Relaxed crystal structures

Tm2Cu(SO4)2(TeO3)2 (P-1), relaxed in r2SCAN+U:
{"group": "P-1", "cell": {"a": 5.133, "b": 7.768, "c": 8.036, "alpha": 62.62, "beta": 73.96, "gamma": 85.04}, "sites": [["Tm", "2i", 0.0671, 0.2513, 0.5206], ["Cu", "1a", 0, 0, 0], ["Te", "2i", 0.4924, 0.7252, 0.1562], ["S", "2i", 0.2574, 0.748, 0.7482], ["O", "2i", 0.1431, 0.7453, 0.9372], ["O", "2i", 0.1444, 0.5856, 0.7369], ["O", "2i", 0.1771, 0.9242, 0.5907], ["O", "2i", 0.2487, 0.5577, 0.3915], ["O", "2i", 0.2505, 0.9271, 0.1609], ["O", "2i", 0.2723, 0.1889, 0.7504], ["O", "2i", 0.4451, 0.2616, 0.2891]]}

CuAuAl2O4 (P-6m2), relaxed in r2SCAN+U:
{"group": "P-6m2", "cell": {"a": 2.875, "c": 11.786}, "sites": [["Cu", "1c", "1/3", "2/3", 0], ["Au", "1f", "2/3", "1/3", 0.5], ["Al", "2g", 0, 0, 0.2399], ["O", "2h", "1/3", "2/3", 0.1586], ["O", "2i", "2/3", "1/3", 0.3202]]}

Ag2CuCo3O6 (P-3m1), relaxed in r2SCAN+U:
{"group": "P-3m1", "cell": {"a": 2.857, "c": 17.914}, "sites": [["Cu", "1a", 0, 0, 0], ["Ag", "2d", "1/3", "2/3", 0.6713], ["Co", "1b", 0, 0, 0.5], ["Co", "2d", "1/3", "2/3", 0.1575], ["O", "2c", 0, 0, 0.1035], ["O", "2d", "1/3", "2/3", 0.7888], ["O", "2d", "1/3", "2/3", 0.5538]]}

Cu3Co4AuO8 (P-6m2), relaxed in r2SCAN+U:
{"group": "P-6m2", "cell": {"a": 2.85, "c": 23.066}, "sites": [["Au", "1c", "1/3", "2/3", 0], ["Cu", "1d", "1/3", "2/3", 0.5], ["Cu", "2i", "2/3", "1/3", 0.2551], ["Co", "2g", 0, 0, 0.1327], ["Co", "2g", 0, 0, 0.3776], ["O", "2h", "1/3", "2/3", 0.0908], ["O", "2i", "2/3", "1/3", 0.1747], ["O", "2i", "2/3", "1/3", 0.3355], ["O", "2h", "1/3", "2/3", 0.4196]]}
